Relaxed crystal structures

NaAuHfO3 (Imma), relaxed in r2SCAN:
{"group": "Imma", "cell": {"a": 3.913, "b": 6.375, "c": 17.366}, "sites": [["Na", "4e", 0, 0.25, 0.3855], ["Au", "4a", 0, 0, 0], ["Hf", "4e", 0, 0.25, 0.8288], ["O", "4e", 0, 0.25, 0.7054], ["O", "8h", 0, 0.0158, 0.1158]]}

NaAuHfO3 (C2/m), relaxed in r2SCAN:
{"group": "C2/m", "cell": {"a": 5.683, "b": 9.819, "c": 17.93, "beta": 95.87}, "sites": [["Na", "2a", 0, 0, 0], ["Hf", "4g", 0, 0.3333, 0], ["O", "4i", 0.3941, 0, 0.0604], ["O", "8j", 0.3333, 0.3151, 0.0595], ["Au", "4i", 0.3849, 0, 0.1741], ["Au", "8j", 0.3918, 0.3208, 0.1739], ["O", "4i", 0.3785, 0, 0.2879], ["O", "8j", 0.4492, 0.3119, 0.2883], ["Na", "4i", 0.7726, 0, 0.3317], ["Hf", "8j", 0.7806, 0.3327, 0.35], ["O", "4i", 0.1759, 0, 0.4134], ["O", "8j", 0.1127, 0.3125, 0.4122], ["Na", "2d", 0, 0.5, 0.5], ["Na", "4h", 0, 0.1544, 0.5]]}

NaAuHfO3 (P21/m), relaxed in r2SCAN:
{"group": "P2_1/m", "cell": {"a": 6.362, "b": 3.223, "c": 8.8, "beta": 74.61}, "sites": [["Hf", "2e", 0.0465, 0.75, 0.158], ["Na", "2e", 0.5529, 0.25, 0.1817], ["O", "2e", 0.1744, 0.25, 0.0005], ["O", "2e", 0.8629, 0.25, 0.2744], ["O", "2e", 0.3, 0.75, 0.2458], ["Au", "2e", 0.2196, 0.75, 0.4839]]}

NaAuHfO3 (P21/c), relaxed in r2SCAN:
{"group": "P2_1/a", "cell": {"a": 5.942, "b": 6.485, "c": 9.148, "beta": 72.48}, "sites": [["Hf", "4e", 0.0561, 0.6222, 0.1437], ["Na", "4e", 0.0594, 0.1324, 0.2113], ["O", "4e", 0.3055, 0.8762, 0.0116], ["O", "4e", 0.3246, 0.6416, 0.2449], ["O", "4e", 0.3741, 0.0772, 0.2902], ["Au", "4e", 0.2297, 0.6136, 0.4811]]}

NaAuHfO3 (C2/m), relaxed in r2SCAN:
{"group": "C2/m", "cell": {"a": 5.73, "b": 9.863, "c": 6.664, "beta": 109.87}, "sites": [["Na", "2a", 0, 0, 0], ["Na", "2d", 0, 0.5, 0.5], ["Au", "4g", 0, 0.3154, 0], ["Hf", "4h", 0, 0.1599, 0.5], ["O", "4i", 0.0733, 0, 0.3381], ["O", "8j", 0.1228, 0.3102, 0.3228]]}

NaAuHfO3 (C2/c), relaxed in r2SCAN:
{"group": "C2/c", "cell": {"a": 12.392, "b": 9.994, "c": 5.659, "beta": 98.01}, "sites": [["Na", "4a", 0, 0, 0], ["Na", "4c", 0.25, 0.25, 0], ["Au", "4e", 0, 0.2639, 0.25], ["Au", "4e", 0, 0.5707, 0.25], ["Hf", "8f", 0.2453, 0.0805, 0.4994], ["O", "8f", 0.1537, 0.0503, 0.7728], ["O", "8f", 0.163, 0.2538, 0.3501], ["O", "8f", 0.1651, 0.4352, 0.7929]]}

NaAuHfO3 (C2/m), no spin, relaxed in r2SCAN:
{"group": "C2/m", "cell": {"a": 17.297, "b": 9.735, "c": 7.06, "beta": 59.92}, "sites": [["Na", "2b", 0, 0.5, 0], ["Na", "4g", 0, 0.1588, 0], ["Au", "4i", 0.3273, 0, -0.0005], ["Au", "8j", 0.3279, 0.3237, 0.0026], ["Na", "2c", 0, 0, 0.5], ["Na", "4i", 0.1656, 0.5, 0.5043], ["Hf", "4h", 0, 0.3299, 0.5], ["Hf", "8j", 0.1615, 0.1665, 0.5167], ["O", "4i", 0.9129, 0, 0.3046], ["O", "4i", 0.2409, 0, 0.3258], ["O", "4i", 0.5781, 0, 0.3248], ["O", "8j", 0.9378, 0.3086, 0.312], ["O", "8j", 0.261, 0.3156, 0.3321], ["O", "8j", 0.5986, 0.3182, 0.3273]]}

NaAuHfO3 (Cm), relaxed in r2SCAN:
{"group": "Cm", "cell": {"a": 5.715, "b": 9.879, "c": 11.88, "beta": 90.25}, "sites": [["Au", "2a", 0, 0, 0], ["Hf", "4b", -0.0871, 0.337, 0.0835], ["O", "2a", 0.329, 0, 0.1826], ["O", "4b", 0.2113, 0.3, 0.1723], ["O", "2a", 0.5144, 0, 0.9779], ["O", "4b", 0.5924, 0.2981, 0.9773], ["Au", "2a", 0.255, 0, 0.3488], ["Au", "4b", 0.2393, 0.3129, 0.3436], ["O", "2a", 0.1887, 0, 0.5174], ["O", "4b", 0.2639, 0.3095, 0.5165], ["Na", "2a", 0.5742, 0, 0.569], ["Hf", "4b", 0.5718, 0.3328, 0.6091], ["O", "2a", -0.047, 0, 0.7039], ["O", "4b", 0.8861, 0.3114, 0.7037], ["Na", "2a", 0.2911, 0, 0.8166], ["Na", "4b", 0.2379, 0.3398, 0.8375]]}

Na3AuHf2O6 (Cm), no spin, relaxed in r2SCAN:
{"group": "Cm", "cell": {"a": 5.796, "b": 9.817, "c": 6.676, "beta": 121.88}, "sites": [["Au", "2a", 0.012, 0, 0.926], ["Hf", "4b", 0.022, 0.3357, 0.116], ["O", "2a", 0.5766, 0, 0.3353], ["O", "2a", 0.4818, 0, 0.89], ["O", "4b", 0.4322, 0.2982, 0.3066], ["O", "4b", 0.5599, 0.2976, 0.8901], ["Na", "2a", 1.0461, 0, 0.5215], ["Na", "4b", 1.0404, 0.3427, 0.6115]]}

NaAuHfO3 (Pmma), relaxed in r2SCAN:
{"group": "Pmma", "cell": {"a": 8.086, "b": 3.275, "c": 6.718}, "sites": [["Na", "2e", 0.25, 0, 0.1851], ["Au", "2b", 0, 0.5, 0], ["Hf", "2c", 0, 0, 0.5], ["O", "2e", 0.25, 0, 0.5286], ["O", "4j", 0.0344, 0.5, 0.2959]]}

NaAuHfO3 (C2/m), relaxed in r2SCAN:
{"group": "C2/m", "cell": {"a": 5.679, "b": 9.811, "c": 35.863, "beta": 95.9}, "sites": [["Na", "2a", 0, 0, 0], ["Hf", "4g", 0, 0.3332, 0], ["O", "4i", 0.3943, 0, 0.0302], ["O", "8j", 0.3334, 0.3151, 0.0298], ["Au", "4i", 0.389, 0, 0.087], ["Au", "8j", 0.3895, 0.3225, 0.087], ["O", "4i", 0.3839, 0, 0.1439], ["O", "8j", 0.4456, 0.3148, 0.1443], ["Na", "4i", 0.7784, 0, 0.1738], ["Hf", "8j", 0.7787, 0.3333, 0.1741], ["O", "4i", 0.1724, 0, 0.2043], ["O", "8j", 0.1124, 0.3154, 0.2038], ["Au", "4i", 0.1629, 0, 0.2611], ["Au", "8j", 0.1706, 0.321, 0.2611], ["O", "4i", 0.1564, 0, 0.318], ["O", "8j", 0.2275, 0.3119, 0.3183], ["Na", "4i", 0.5509, 0, 0.34], ["Hf", "8j", 0.5589, 0.3328, 0.3492], ["O", "4i", 0.9547, 0, 0.3809], ["O", "8j", 0.8916, 0.3128, 0.3802], ["Na", "4i", 0.2822, 0, 0.4241], ["Na", "8j", 0.2756, 0.344, 0.424], ["O", "4i", 0.6049, 0, 0.4679], ["O", "8j", 0.666, 0.313, 0.4682], ["Na", "2c", 0, 0, 0.5], ["Hf", "4h", 0, 0.3321, 0.5]]}

NaAuHfO3 (P-1), relaxed in r2SCAN:
{"group": "P-1", "cell": {"a": 5.713, "b": 9.883, "c": 7.416, "alpha": 62.68, "beta": 73.93, "gamma": 90.14}, "sites": [["Na", "2i", 0.7506, 0.2545, 0.4844], ["Hf", "2i", 0.761, 0.9193, 0.4976], ["Hf", "2i", 0.7484, 0.5875, 0.5033], ["O", "2i", 0.1821, 0.3127, 0.317], ["O", "2i", 0.6263, 0.5007, 0.3263], ["O", "2i", 0.6241, 0.118, 0.3186], ["O", "2i", 0.6825, 0.8033, 0.3441], ["O", "2i", 0.1258, 0.9868, 0.3358], ["O", "2i", 0.1193, 0.6215, 0.3236], ["Na", "2i", 0.2686, 0.1077, -0.0081], ["Au", "2i", 0.7547, 0.2507, -0.0012], ["Au", "2i", 0.2671, 0.4126, -0.0042]]}

NaAuHfO3 (C2/m), no spin, relaxed in r2SCAN:
{"group": "C2/m", "cell": {"a": 5.696, "b": 9.83, "c": 24.462, "beta": 99.72}, "sites": [["Na", "2a", 0, 0, 0], ["Au", "4g", 0, 0.3184, 0], ["O", "4i", 0.0015, 0, 0.088], ["O", "8j", 0.0613, 0.313, 0.0839], ["Na", "4i", 0.4059, 0, 0.132], ["Hf", "8j", 0.4089, 0.3366, 0.1301], ["O", "4i", 0.8037, 0, 0.1752], ["O", "8j", 0.7493, 0.3124, 0.174], ["Au", "4i", 0.814, 0, 0.259], ["Au", "8j", 0.8265, 0.3188, 0.2587], ["O", "4i", 0.8321, 0, 0.3432], ["O", "8j", 0.904, 0.3116, 0.3434], ["Na", "4i", 0.2357, 0, 0.3748], ["Hf", "8j", 0.2482, 0.3326, 0.3892], ["O", "4i", 0.6578, 0, 0.436], ["O", "8j", 0.5933, 0.3122, 0.4351], ["Na", "2c", 0, 0, 0.5], ["Na", "4h", 0, 0.3457, 0.5]]}

NaAuHfO3 (C2/m), relaxed in r2SCAN:
{"group": "C2/m", "cell": {"a": 12.605, "b": 3.203, "c": 8.829, "beta": 77.84}, "sites": [["Hf", "4i", 0.2805, 0, 0.1538], ["O", "4i", 0.8372, 0, 0.0078], ["O", "4i", 0.6808, 0, 0.263], ["O", "4i", 0.3991, 0, 0.2655], ["Au", "4i", 0.3588, 0, 0.4998], ["Na", "4i", 0.0277, 0, 0.2262]]}
